Relaxed crystal structures

Fe8SiO3(PO4)(P2O7)3 (P1), relaxed in r2SCAN+U:
{"group": "P1", "cell": {"a": 6.592, "b": 10.508, "c": 7.537, "alpha": 94.42, "beta": 79.25, "gamma": 107.7}, "sites": [["Fe", "1a", 0.591, 0.159, 0.108], ["Fe", "1a", 0.0884, 0.1562, 0.6023], ["Fe", "1a", 0.5819, 0.6506, 0.0994], ["Fe", "1a", 0.0834, 0.66, 0.6241], ["Fe", "1a", 0.4113, 0.8438, 0.8926], ["Fe", "1a", 0.9036, 0.8328, 0.3849], ["Fe", "1a", 0.4078, 0.3489, 0.9011], ["Fe", "1a", 0.8983, 0.3301, 0.3869], ["Si", "1a", 0.4302, 0.3869, 0.3413], ["P", "1a", 0.9347, 0.3933, 0.8202], ["P", "1a", 0.4315, 0.8827, 0.3535], ["P", "1a", 0.9328, 0.8969, 0.8354], ["P", "1a", 0.554, 0.6078, 0.6472], ["P", "1a", 0.0527, 0.6023, 0.1214], ["P", "1a", 0.5514, 0.101, 0.6572], ["P", "1a", 0.0607, 0.1082, 0.1385], ["O", "1a", -0.0068, 0.0244, -0.0357], ["O", "1a", 0.4843, -0.0223, 0.5248], ["O", "1a", 0.0037, 0.531, -0.0697], ["O", "1a", 0.4735, 0.5026, 0.5016], ["O", "1a", 0.2941, 0.1882, 0.0756], ["O", "1a", 0.7794, 0.1819, 0.5707], ["O", "1a", 0.2852, 0.689, 0.0727], ["O", "1a", 0.7886, 0.6854, 0.5738], ["O", "1a", 0.7091, 0.814, 0.9204], ["O", "1a", 0.2005, 0.7963, 0.4177], ["O", "1a", 0.7132, 0.3138, 0.9135], ["O", "1a", 0.1811, 0.2982, 0.4125], ["O", "1a", 0.4573, 0.4602, 0.156], ["O", "1a", 0.9375, 0.4506, 0.6353], ["O", "1a", 0.4523, 0.9693, 0.195], ["O", "1a", 0.9424, 0.9601, 0.657], ["O", "1a", 0.5461, 0.537, 0.8184], ["O", "1a", 0.0259, 0.4979, 0.2584], ["O", "1a", 0.5519, 0.0387, 0.8334], ["O", "1a", 0.0306, 0.0185, 0.2935], ["O", "1a", 0.6047, 0.3032, 0.3298], ["O", "1a", 0.1026, 0.32, 0.8095], ["O", "1a", 0.5915, 0.8021, 0.3182], ["O", "1a", 0.1003, 0.8221, 0.8213], ["O", "1a", 0.4013, 0.6953, 0.6807], ["O", "1a", 0.8937, 0.6826, 0.1713], ["O", "1a", 0.3905, 0.1805, 0.6798], ["O", "1a", 0.907, 0.1957, 0.1751]]}

Fe8VO3(PO4)(P2O7)3 (P1), relaxed in r2SCAN+U:
{"group": "P1", "cell": {"a": 6.663, "b": 10.493, "c": 7.684, "alpha": 93.89, "beta": 78.8, "gamma": 107.78}, "sites": [["Fe", "1a", 0.591, 0.159, 0.108], ["Fe", "1a", 0.0723, 0.162, 0.6435], ["Fe", "1a", 0.582, 0.6672, 0.1161], ["Fe", "1a", 0.0821, 0.6658, 0.6337], ["Fe", "1a", 0.4002, 0.8463, 0.9055], ["Fe", "1a", 0.8975, 0.8373, 0.3995], ["Fe", "1a", 0.4096, 0.3516, 0.9033], ["Fe", "1a", 0.8991, 0.3316, 0.3953], ["V", "1a", 0.4263, 0.3864, 0.3612], ["P", "1a", 0.9355, 0.403, 0.8447], ["P", "1a", 0.4271, 0.8911, 0.3709], ["P", "1a", 0.9324, 0.9027, 0.8431], ["P", "1a", 0.5536, 0.6155, 0.6743], ["P", "1a", 0.0493, 0.6101, 0.1473], ["P", "1a", 0.5469, 0.107, 0.6705], ["P", "1a", 0.0588, 0.1105, 0.1368], ["O", "1a", 0.0165, 0.0369, -0.0485], ["O", "1a", 0.476, -0.0141, 0.5391], ["O", "1a", 0.0029, 0.5305, -0.0328], ["O", "1a", 0.4787, 0.5017, 0.5396], ["O", "1a", 0.2909, 0.1995, 0.0877], ["O", "1a", 0.7758, 0.1852, 0.5915], ["O", "1a", 0.2801, 0.6992, 0.0919], ["O", "1a", 0.7835, 0.6941, 0.5952], ["O", "1a", 0.7087, 0.8284, 0.9384], ["O", "1a", 0.1969, 0.8044, 0.4338], ["O", "1a", 0.7109, 0.3204, 0.9291], ["O", "1a", 0.1726, 0.2895, 0.436], ["O", "1a", 0.4487, 0.4729, 0.1782], ["O", "1a", 0.9452, 0.4663, 0.6683], ["O", "1a", 0.4515, 0.977, 0.2133], ["O", "1a", 0.9384, 0.9625, 0.6648], ["O", "1a", 0.546, 0.5473, 0.8465], ["O", "1a", 0.0264, 0.5143, 0.2923], ["O", "1a", 0.5357, 0.0404, 0.8451], ["O", "1a", 0.029, 0.0098, 0.2758], ["O", "1a", 0.599, 0.2952, 0.3255], ["O", "1a", 0.0987, 0.3256, 0.8295], ["O", "1a", 0.5837, 0.8083, 0.3382], ["O", "1a", 0.0906, 0.8223, 0.8305], ["O", "1a", 0.3975, 0.6991, 0.7006], ["O", "1a", 0.8876, 0.6889, 0.1878], ["O", "1a", 0.3927, 0.191, 0.6917], ["O", "1a", 0.9, 0.1911, 0.1767]]}

Fe7In(P2O7)4 (P1), relaxed in r2SCAN+U:
{"group": "P1", "cell": {"a": 6.664, "b": 10.555, "c": 7.669, "alpha": 95.21, "beta": 77.37, "gamma": 107.33}, "sites": [["In", "1a", 0.6211, 0.1486, 0.0812], ["Fe", "1a", 0.0893, 0.16, 0.6073], ["Fe", "1a", 0.5953, 0.6616, 0.1089], ["Fe", "1a", 0.0902, 0.6618, 0.6112], ["Fe", "1a", 0.4002, 0.8302, 0.8888], ["Fe", "1a", 0.9085, 0.841, 0.3942], ["Fe", "1a", 0.4092, 0.3406, 0.879], ["Fe", "1a", 0.9154, 0.3401, 0.394], ["P", "1a", 0.45, 0.39, 0.3544], ["P", "1a", 0.939, 0.4021, 0.831], ["P", "1a", 0.4272, 0.8903, 0.3327], ["P", "1a", 0.9408, 0.8926, 0.8578], ["P", "1a", 0.5641, 0.6021, 0.6568], ["P", "1a", 0.055, 0.6071, 0.1395], ["P", "1a", 0.5508, 0.1017, 0.6217], ["P", "1a", 0.0791, 0.1051, 0.1597], ["O", "1a", 0.0046, -0.0105, 0.0213], ["O", "1a", 0.4942, 0.0292, 0.4385], ["O", "1a", -0.0144, 0.5225, -0.0316], ["O", "1a", 0.5207, 0.4785, 0.522], ["O", "1a", 0.3045, 0.1866, 0.0723], ["O", "1a", 0.7852, 0.1834, 0.5709], ["O", "1a", 0.2897, 0.6804, 0.0728], ["O", "1a", 0.7883, 0.69, 0.5791], ["O", "1a", 0.7092, 0.8128, 0.9259], ["O", "1a", 0.2075, 0.8104, 0.4317], ["O", "1a", 0.7085, 0.3222, 0.9021], ["O", "1a", 0.2182, 0.3098, 0.4241], ["O", "1a", 0.4689, 0.4784, 0.2036], ["O", "1a", 0.9616, 0.4664, 0.6543], ["O", "1a", 0.414, 0.9369, 0.1544], ["O", "1a", 0.9645, 0.9756, 0.6994], ["O", "1a", 0.5521, 0.5373, 0.8309], ["O", "1a", 0.0269, 0.5192, 0.2924], ["O", "1a", 0.5168, -0.001, 0.7569], ["O", "1a", 0.0624, 0.0345, 0.3296], ["O", "1a", 0.6042, 0.3044, 0.3101], ["O", "1a", 0.0974, 0.3218, 0.8205], ["O", "1a", 0.6, 0.8207, 0.3207], ["O", "1a", 0.0923, 0.8055, 0.8229], ["O", "1a", 0.3942, 0.674, 0.6735], ["O", "1a", 0.9068, 0.6968, 0.1817], ["O", "1a", 0.3989, 0.189, 0.6752], ["O", "1a", 0.9285, 0.1923, 0.1894]]}

Fe8MoO3(PO4)(P2O7)3 (P1), relaxed in r2SCAN+U:
{"group": "P1", "cell": {"a": 6.654, "b": 10.499, "c": 7.691, "alpha": 94.26, "beta": 80.12, "gamma": 107.76}, "sites": [["Fe", "1a", 0.591, 0.157, 0.106], ["Fe", "1a", 0.0572, 0.1509, 0.6178], ["Fe", "1a", 0.5776, 0.6675, 0.1363], ["Fe", "1a", 0.0739, 0.6543, 0.6123], ["Fe", "1a", 0.4063, 0.8281, 0.8781], ["Fe", "1a", 0.9054, 0.8369, 0.3918], ["Fe", "1a", 0.3957, 0.3385, 0.8685], ["Fe", "1a", 0.8497, 0.3452, 0.4334], ["Mo", "1a", 0.3802, 0.3785, 0.294], ["P", "1a", 0.9239, 0.391, 0.8484], ["P", "1a", 0.425, 0.8933, 0.3793], ["P", "1a", 0.9343, 0.8865, 0.8605], ["P", "1a", 0.541, 0.5996, 0.5963], ["P", "1a", 0.0582, 0.6071, 0.1481], ["P", "1a", 0.531, 0.0919, 0.6835], ["P", "1a", 0.0485, 0.1007, 0.1622], ["O", "1a", 0.0387, -0.0091, 0.008], ["O", "1a", 0.4674, -0.0421, 0.5695], ["O", "1a", -0.0027, 0.5113, -0.0188], ["O", "1a", 0.4779, 0.5562, 0.408], ["O", "1a", 0.2775, 0.201, 0.115], ["O", "1a", 0.7498, 0.1735, 0.5961], ["O", "1a", 0.2846, 0.6961, 0.0825], ["O", "1a", 0.7746, 0.688, 0.5704], ["O", "1a", 0.7059, 0.8116, 0.9395], ["O", "1a", 0.1983, 0.7988, 0.425], ["O", "1a", 0.6963, 0.3108, 0.9213], ["O", "1a", 0.1391, 0.3049, 0.4414], ["O", "1a", 0.4473, 0.4701, 0.0867], ["O", "1a", 0.9367, 0.4598, 0.6752], ["O", "1a", 0.4372, 0.9968, 0.2511], ["O", "1a", 0.9378, 0.9647, 0.7012], ["O", "1a", 0.5178, 0.4739, 0.6897], ["O", "1a", 0.05, 0.5214, 0.3007], ["O", "1a", 0.5272, 0.0327, 0.8616], ["O", "1a", 0.0265, 0.0305, 0.3338], ["O", "1a", 0.602, 0.312, 0.3113], ["O", "1a", 0.0761, 0.3061, 0.8262], ["O", "1a", 0.5956, 0.8223, 0.3267], ["O", "1a", 0.0833, 0.7993, 0.8216], ["O", "1a", 0.3868, 0.6775, 0.6834], ["O", "1a", 0.8967, 0.6863, 0.1835], ["O", "1a", 0.3637, 0.165, 0.6927], ["O", "1a", 0.8861, 0.1732, 0.1651]]}
